Relaxed surfaces of Sr2Si2N6PK (P21/c)

Miller indices refer to the conventional cell with roughly a = 18.4 Å, b = 7.3 Å, c = 5.4 Å, beta = 113.8°. A slab's termination, or an adsorbate's site, needn't be the most stable one. Unless it was free, the lattice is the bulk crystal's, which may come from another functional.

A (30-2) slab (16 K, 96 N, 16 P, 32 Si and 32 Sr atoms), relaxed in PBEsol with the first 84 atoms held:
192
Lattice="7.3964 0 0 0 33.4191 0 0 0 26.3317" pbc="T T F"
P 6.351 11.057 11.636
Si 4.739 16.394 11.647
P 4.744 27.766 11.636
Si 6.356 33.104 11.647
N 6.787 1.417 11.724
N 6.725 12.704 11.653
Sr 0.62 15.142 11.738
N 4.308 18.126 11.724
N 4.369 29.414 11.653
Sr 3.078 31.852 11.738
Si 4.748 5.099 11.849
N 4.174 6.76 11.797
K 6.749 7.783 11.826
K 3.051 9.429 11.814
N 0.476 10.452 11.843
Si 1.05 12.113 11.791
Sr 4.164 13.317 11.754
Si 6.347 21.809 11.849
N 6.92 23.47 11.797
K 4.345 24.493 11.826
K 0.647 26.138 11.814
N 3.222 27.161 11.843
Si 2.648 28.823 11.791
Sr 6.931 30.026 11.754
Sr 4.318 2.07 11.902
Sr 0.466 3.895 11.886
N 3.088 15.795 11.916
Sr 6.776 18.779 11.902
Sr 3.232 20.605 11.886
N 0.61 32.505 11.916
Si 1.041 0.818 11.993
N 3.027 4.508 11.987
P 2.653 6.155 12.004
Si 2.657 17.528 11.993
N 0.671 21.217 11.987
P 1.046 22.865 12.004
N 5.273 10.673 12.826
N 5.89 15.924 12.807
N 5.821 27.383 12.826
N 5.205 32.634 12.807
N 5.646 4.512 13.168
N 1.75 12.826 13.164
N 5.448 21.221 13.168
N 1.948 29.536 13.164
N 1.507 1.414 13.524
N 2.123 6.664 13.506
N 2.191 18.123 13.524
N 1.575 23.374 13.506
P 4.744 11.182 14.327
N 4.369 12.83 14.345
Si 6.356 16.52 14.339
P 6.351 27.892 14.327
N 6.725 29.54 14.345
Si 4.739 33.229 14.339
N 4.308 1.543 14.415
Sr 6.931 13.443 14.445
Sr 3.078 15.268 14.43
N 6.787 18.252 14.415
Sr 4.164 30.152 14.445
Sr 0.62 31.978 14.43
Si 6.347 5.225 14.54
N 6.92 6.886 14.489
K 4.345 7.909 14.518
K 0.647 9.554 14.505
N 3.222 10.578 14.535
Si 2.648 12.239 14.483
Si 4.748 21.935 14.54
N 4.174 23.596 14.489
K 6.749 24.619 14.518
K 3.051 26.264 14.505
N 0.476 27.287 14.535
Si 1.05 28.948 14.483
Sr 6.776 2.196 14.593
Sr 3.232 4.021 14.578
N 0.61 15.921 14.608
Sr 4.318 18.905 14.593
Sr 0.466 20.731 14.578
N 3.088 32.631 14.608
Si 2.657 0.944 14.685
N 0.671 4.634 14.678
P 1.046 6.281 14.696
Si 1.041 17.654 14.685
N 3.027 21.343 14.678
P 2.653 22.991 14.696
N 1.718 12.87 7.698
N 1.98 29.579 7.698
N 1.288 0.839 8.095
N 2.41 17.548 8.095
Sr 2.856 15.111 8.266
Sr 0.842 31.821 8.266
N 2.503 6.165 8.418
N 1.195 22.875 8.418
K 0.839 9.177 8.607
K 2.859 25.887 8.607
Sr 3.039 3.748 8.939
Si 2.545 12.173 8.924
Sr 0.659 20.458 8.939
Si 1.153 28.882 8.924
N 4.25 1.38 9.033
K 4.449 7.731 8.982
Sr 7.113 13.272 8.963
N 6.845 18.089 9.033
K 6.645 24.441 8.982
Sr 3.982 29.981 8.963
Sr 6.899 1.93 9.138
N 7.076 6.712 9.091
N 3.19 10.388 9.079
N 4.443 12.653 9.138
Sr 4.196 18.64 9.138
N 4.018 23.422 9.091
N 0.508 27.098 9.079
N 6.652 29.363 9.138
Si 2.491 0.71 9.216
Si 1.207 17.419 9.216
N 0.531 15.67 9.284
Si 6.456 16.481 9.33
N 3.167 32.38 9.284
Si 4.639 33.191 9.33
N 0.643 4.347 9.437
P 1.287 6.058 9.365
P 4.554 11.1 9.421
N 3.055 21.056 9.437
P 2.411 22.768 9.365
P 6.541 27.809 9.421
Si 6.559 5.166 9.482
Si 4.536 21.875 9.482
N 5.08 15.845 9.997
N 6.014 32.555 9.997
N 5.764 10.404 10.187
N 5.331 27.113 10.187
N 5.343 4.436 10.336
N 5.752 21.146 10.336
N 1.981 12.625 10.486
N 1.717 29.334 10.486
N 2.202 1.289 10.834
N 1.496 17.999 10.834
N 1.439 6.505 10.983
N 2.259 23.214 10.983
N 5.957 10.833 15.348
N 5.138 27.543 15.348
N 5.194 16.049 15.498
N 5.9 32.758 15.498
N 5.415 4.713 15.846
N 5.68 21.423 15.846
N 2.054 12.902 15.996
N 1.645 29.611 15.996
N 1.633 6.934 16.145
N 2.066 23.644 16.145
N 2.316 1.492 16.335
N 1.382 18.202 16.335
Si 0.838 12.172 16.85
Si 2.861 28.882 16.85
P 2.842 6.238 16.911
N 6.754 12.991 16.894
P 0.856 22.948 16.911
N 4.341 29.701 16.894
Si 0.94 0.857 17.001
N 6.865 1.668 17.048
P 6.109 11.28 16.967
Si 2.758 17.566 17.001
N 4.229 18.377 17.048
P 4.985 27.989 16.967
Si 4.905 16.628 17.116
Si 6.19 33.338 17.116
N 2.954 4.685 17.194
N 0.32 10.626 17.24
Sr 0.498 15.408 17.194
N 0.745 21.394 17.194
N 3.378 27.335 17.24
Sr 3.2 32.117 17.194
N 4.206 6.95 17.253
K 2.947 9.607 17.349
N 3.146 15.958 17.299
N 6.888 23.659 17.253
K 0.751 26.316 17.349
N 0.552 32.668 17.299
Sr 0.283 4.066 17.369
Si 4.851 5.165 17.408
Sr 4.357 13.59 17.392
Sr 3.415 20.776 17.369
Si 6.243 21.875 17.408
Sr 6.737 30.299 17.392
K 6.557 8.161 17.725
K 4.537 24.87 17.725
N 4.894 11.173 17.913
N 6.201 27.882 17.913
Sr 4.54 2.227 18.066
Sr 6.555 18.936 18.066
N 6.108 16.499 18.237
N 4.987 33.209 18.237
N 5.678 4.468 18.634
N 5.416 21.178 18.634
